Relaxed point defects in RbScTe2 (R-3m)

Each is one defect in a periodic cell, named by the atoms that it adds and removes. Nearby atoms may have rearranged, and its site needn't be the most stable one. Unless it was free, the lattice is the bulk crystal's, which may come from another functional.

One Te vacancy (Rb32Sc32Te63, net moment 1.5 μB), relaxed in r2SCAN+rVV10:
127
Lattice="2.1436 -11.1387 0 15.0055 -18.5645 0 -4.2873 4.9505 33.8675" pbc="T T T"
Sc 15.005 -25.99 0.001
Sc 12.862 -22.277 0.001
Sc 10.718 -18.564 0.001
Sc 8.574 -14.851 0.001
Sc 6.431 -11.139 0.001
Sc 4.287 -7.426 0.001
Sc 2.143 -3.713 0.001
Sc 0 0 0.001
Te 15.005 -23.515 1.625
Te 12.862 -19.802 1.624
Te 6.431 -16.089 1.625
Te 10.718 -16.089 1.625
Te 4.287 -12.376 1.624
Te 8.574 -12.376 1.625
Te 2.144 -8.664 1.624
Te 6.431 -8.664 1.624
Rb 15.006 -25.991 4.265
Rb 12.863 -22.277 4.266
Rb 10.719 -18.565 4.265
Rb 8.574 -14.851 4.266
Rb 2.143 -11.138 4.265
Rb 6.431 -11.139 4.266
Rb 4.288 -7.426 4.266
Rb 2.144 -3.713 4.266
Te 15.007 -23.517 6.862
Te 12.863 -19.801 6.863
Te 6.431 -16.091 6.864
Te 10.718 -16.089 6.861
Te 4.285 -12.374 6.862
Te 8.576 -12.374 6.864
Te 2.144 -8.664 6.864
Te 6.434 -8.663 6.863
Sc 10.72 -21.039 8.472
Sc 8.576 -17.327 8.471
Sc 12.857 -17.324 8.467
Sc 6.431 -13.614 8.467
Sc 10.72 -13.614 8.471
Sc 4.291 -9.897 8.466
Sc 2.145 -6.189 8.472
Sc -0.001 -2.48 8.466
Te 15.007 -25.995 10.101
Te 12.866 -22.276 10.103
Te 10.724 -18.563 10.102
Te 8.578 -14.853 10.093
Te 2.142 -11.138 10.104
Te 6.423 -11.138 10.097
Te 4.288 -7.43 10.103
Te 2.14 -3.706 10.097
Rb 10.689 -21.057 12.722
Rb 8.579 -17.337 12.728
Rb 12.886 -17.339 12.737
Rb 6.453 -13.626 12.718
Rb 10.731 -13.613 12.729
Rb 4.255 -9.92 12.735
Rb 2.143 -6.153 12.721
Rb 0 -2.439 12.735
Te 12.866 -22.243 15.288
Te 10.75 -18.58 15.298
Te 8.592 -14.859 15.289
Te 6.395 -11.153 15.302
Te 0.032 -7.442 15.299
Te 4.261 -7.442 15.289
Te 2.139 -3.671 15.3
Sc 6.458 -16.089 16.907
Sc 10.724 -16.093 16.918
Sc 8.591 -12.4 16.906
Sc 6.407 -8.662 16.91
Sc -0.009 -4.93 16.912
Sc 12.705 -19.888 17.021
Sc 4.436 -12.462 17.023
Sc 2.14 -8.483 17.025
Te 12.904 -17.353 18.48
Te 8.578 -17.336 18.532
Te 10.722 -13.616 18.531
Te 4.241 -9.924 18.476
Te -0.006 -2.429 18.48
Te 10.651 -21.081 18.583
Te 6.488 -13.651 18.591
Te 2.143 -6.11 18.586
Rb 12.877 -22.28 21.124
Rb 10.734 -18.555 21.123
Rb 2.138 -11.136 21.132
Rb -0.002 -7.445 21.123
Rb 4.296 -7.439 21.124
Rb 8.607 -14.871 21.151
Rb 6.387 -11.141 21.154
Rb 2.123 -3.673 21.155
Te 10.716 -21.041 23.764
Te 8.575 -17.332 23.771
Te 6.435 -13.616 23.773
Te 10.723 -13.612 23.772
Te 4.28 -9.9 23.775
Te 2.144 -6.186 23.764
Te -0.005 -2.47 23.776
Te -2.144 1.238 23.772
Sc 12.858 -22.277 25.399
Sc 10.717 -18.568 25.397
Sc 8.578 -14.854 25.4
Sc 2.14 -11.137 25.404
Sc 6.432 -11.139 25.399
Sc 0.002 -7.423 25.398
Sc 4.285 -7.423 25.399
Sc 2.144 -3.714 25.399
Te 6.431 -16.089 27.007
Te 10.72 -16.091 27.006
Te 4.287 -12.377 27.007
Te 8.574 -12.377 27.007
Te 2.142 -8.661 27.009
Te 6.429 -8.664 27.006
Te -0.001 -4.949 27.006
Te -2.147 -1.239 27.009
Rb 10.716 -21.04 29.603
Rb 8.575 -17.327 29.601
Rb 6.43 -13.614 29.602
Rb 10.718 -13.615 29.601
Rb 4.287 -9.901 29.602
Rb 2.143 -6.186 29.603
Rb -0.001 -2.475 29.602
Rb -2.144 1.238 29.603
Te 6.431 -16.089 32.246
Te 10.718 -16.089 32.246
Te 4.287 -12.376 32.246
Te 8.575 -12.376 32.246
Te 2.143 -8.663 32.246
Te 6.431 -8.663 32.246
Te 0 -4.95 32.246
Te -2.144 -1.237 32.246
